Crystal record: Cs3SO4Br (P-43m)

Cs3SO4Br was modelled from Cs3SO4F (P-43m; itself a constructed crystal) by replacing F by Br.

Method
HSE06: hybrid DFT (our DFT code), gave the structure
r2SCAN: meta-GGA DFT (our DFT code), relaxed for itself
SevenNet-0: machine-learned potential, relaxed for itself

Computing times, on virtual CPUs of a shared AMD EPYC server
Method | k-points | One run
HSE06 (our DFT code) | 5×5×5 | 36 s on 4 CPUs
HSE06 (VASP) | 3×3×3 | not given
r2SCAN (our DFT code) | 5×5×5 | 29 s on 1 CPU
MN15-L (VASP) | 5×5×5 | not given
MS2 (VASP) | 5×5×5 | not given
DD-RSH-CAM (our DFT code) | 3×3×3 | 66 s on 1 CPU
HSE06+BSE (VASP) | 4×4×4 | not given
SevenNet-0 | n/a | under 1 s on 1 CPU
One run is the wall time to compute the 9-atom cell from scratch, at fixed geometry with those k-points, plus any analysis of its bands, orbitals and charges, which differs between methods. One run of DD-RSH-CAM (our DFT code) leaves out the run for its permittivity. Semilocal runs correct the energies, forces and stresses of HSE06 (VASP) for a coarse k-mesh, and a single run's time leaves them out. The time of a method with +BSE in its name includes its semilocal bands and screening, but not the run whose gap it borrows.

A machine-learned potential finds that this structure, once disturbed, distorts and gains at least 91 meV per atom. The formation energy's elemental references include the Br2 molecule and the S8 molecule.

Structure
The crystal is cubic (P-43m). Its primitive cell in POSCAR format:
Cs3SO4Br
1.0
6.5589 0 0
0 6.5589 0
0 0 6.5589
O Br S Cs
4 1 1 3
Direct
0.1311 0.1311 0.1311
0.1311 0.8689 0.8689
0.8689 0.8689 0.1311
0.8689 0.1311 0.8689
0.5 0.5 0.5
0 0 0
0 0.5 0.5
0.5 0 0.5
0.5 0.5 0

Properties
Method | Band gap (eV) | Formation energy (eV/atom) | Volume per atom (Å³) | Harmonic-mean electron mass (m_e)
HSE06 | 4.87 | −1.775 | 31.35 | n/a
r2SCAN | 4.02 | −1.866 | 30.88 | 0.490
SevenNet-0 | n/a | −1.721 | 29.07 | n/a

In HSE06 the gap is direct; the valence edge is mainly O p; the conduction edge is mainly Cs s and O s. The hybrid DD-RSH-CAM in our DFT code disagrees on the band gap, giving 8.04 eV. MN15-L typically makes a semiconductor's gap 0.5 eV too narrow. MN15-L in the program VASP disagrees on the band gap, giving 2.35 eV. Excitons were added by the Bethe-Salpeter equation (HSE06+BSE, in VASP), on PBEsol bands moved rigidly to the gap of HSE06. In tests, such excitons' binding energies lay up to 35% above those of published calculations. The ions are held still. In a polar crystal their screening weakens the real binding, at times severalfold if it is well under 1 eV. The equation's k-mesh and limited bands can put its refractive index 5% off, or 10% near the absorption edge. HSE06's gap is often 1 to 3 eV too narrow in a wide-gap crystal, and about 1 eV in a thin film, which puts the excitons too low by as much, and an index up to 15% too high. In HSE06+BSE, the lowest direct exciton's binding energy is 1.28 eV and the mean refractive index at 589 nm is 1.64. The binding energy counts from the smallest direct gap, and that exciton is dark or weak.

Stability
At 0 K, HSE06 finds it unstable, with imaginary vibration at the zone centre (down to 44i cm⁻¹).